Relaxed structures from a DFT study of one Ca atom on free-standing graphene with a trivacancy

They can include metastable forms and reference structures, such as a clean host or a free molecule. Learned potentials proposed many of the starting structures, and made any amorphous part.

A slab (C69Ca), relaxed in r2SCAN+rVV10:
70
Lattice="14.7285 0 0 -7.3642 12.7552 0 0 0 14" pbc="T T F"
C -1.233 3.644 6.223
C 1.23 3.644 6.223
C -0.002 4.349 6.213
C -2.457 4.366 6.222
C 2.454 4.366 6.221
C -2.467 5.793 6.217
C -0.001 5.774 6.211
C 2.464 5.793 6.218
C 4.918 5.831 6.238
C 9.807 5.831 6.238
C 7.363 5.857 6.241
C -3.692 6.528 6.229
C -1.228 6.488 6.218
C 1.225 6.488 6.218
C 3.689 6.528 6.23
C 6.148 6.587 6.234
C 8.577 6.587 6.234
C -1.225 7.905 6.241
C 1.222 7.905 6.243
C -3.693 7.957 6.242
C 3.69 7.957 6.245
C 6.159 8.051 6.229
C 8.566 8.051 6.227
C -4.915 8.713 6.246
C 4.912 8.713 6.249
C 7.363 8.854 6.22
C 7.363 10.448 6.203
C 4.904 0.119 6.321
C 7.363 0.13 6.321
C 9.822 0.119 6.326
C 2.391 1.41 6.289
C 12.336 1.41 6.292
C 4.899 1.531 6.302
C 9.827 1.531 6.306
C 7.363 1.553 6.31
C -1.2 2.212 6.294
C 1.197 2.212 6.293
C 3.643 2.183 6.282
C 11.083 2.182 6.285
C 6.132 2.262 6.296
C 8.595 2.262 6.298
C 3.667 3.638 6.253
C 11.059 3.637 6.255
C 6.137 3.687 6.272
C 8.589 3.687 6.274
C 4.9 4.386 6.254
C 7.363 4.414 6.262
C 9.826 4.386 6.256
C -2.447 8.622 6.256
C -0.002 8.615 6.258
C 2.444 8.622 6.26
C -2.429 10.033 6.285
C -0.002 10.038 6.291
C 2.425 10.033 6.29
C -4.89 10.138 6.272
C 4.887 10.138 6.276
C -3.626 10.74 6.29
C 3.622 10.741 6.297
C -1.213 10.752 6.303
C 1.21 10.751 6.307
C -5.988 11.062 6.267
C 5.983 11.064 6.268
C -3.68 12.141 6.312
C 3.677 12.141 6.318
C -1.226 12.169 6.32
C 1.223 12.169 6.324
C -4.974 12.688 6.288
C 4.973 12.687 6.293
C -0.001 1.517 6.394
Ca 7.365 12.481 7.797

A slab (C69, net moment 1 μB), relaxed in r2SCAN+rVV10:
69
Lattice="14.7285 0 0 -7.3642 12.7552 0 0 0 14" pbc="T T F"
C 4.903 0.116 7.024
C 7.362 0.127 7.035
C 9.82 0.117 7.024
C 2.397 1.369 6.987
C 12.327 1.376 6.987
C 4.901 1.528 7.013
C 9.825 1.528 7.014
C -0.001 1.606 6.965
C 7.363 1.554 7.025
C -1.229 2.191 6.97
C 1.225 2.19 6.97
C 3.641 2.166 6.995
C 11.081 2.169 6.995
C 6.131 2.261 7.015
C 8.591 2.262 7.015
C -1.237 3.635 6.968
C 1.236 3.635 6.968
C 3.669 3.628 6.986
C 11.056 3.631 6.986
C 6.138 3.688 7.002
C 8.588 3.689 7.002
C -0.001 4.334 6.967
C -2.462 4.36 6.976
C 2.458 4.359 6.975
C 4.9 4.383 6.991
C 7.362 4.417 6.999
C 9.824 4.384 6.991
C -2.468 5.791 6.98
C -0.001 5.765 6.975
C 2.467 5.79 6.979
C 4.922 5.835 6.986
C 9.805 5.835 6.987
C 7.363 5.865 6.991
C -3.696 6.53 6.986
C -1.229 6.48 6.983
C 1.226 6.48 6.982
C 3.692 6.53 6.985
C 6.15 6.595 6.988
C 8.575 6.597 6.989
C -1.225 7.901 6.999
C 1.225 7.902 6.999
C -3.699 7.964 6.994
C 3.697 7.963 6.993
C 6.167 8.071 6.988
C 8.561 8.071 6.989
C -2.45 8.62 7.005
C -0.001 8.61 7.01
C 2.447 8.62 7.004
C -4.924 8.729 6.994
C 4.921 8.728 6.993
C 7.363 8.887 6.989
C -2.43 10.035 7.019
C 0 10.038 7.027
C 2.431 10.035 7.019
C -4.903 10.161 7
C 4.904 10.16 6.999
C 7.365 10.529 6.991
C -3.624 10.741 7.015
C 3.623 10.742 7.014
C -1.212 10.75 7.031
C 1.21 10.751 7.03
C -5.975 11.128 6.994
C 5.979 11.115 6.994
C -3.678 12.142 7.015
C 3.674 12.143 7.015
C -1.224 12.167 7.034
C 1.222 12.169 7.034
C -4.991 12.651 6.999
C 4.98 12.659 6.999
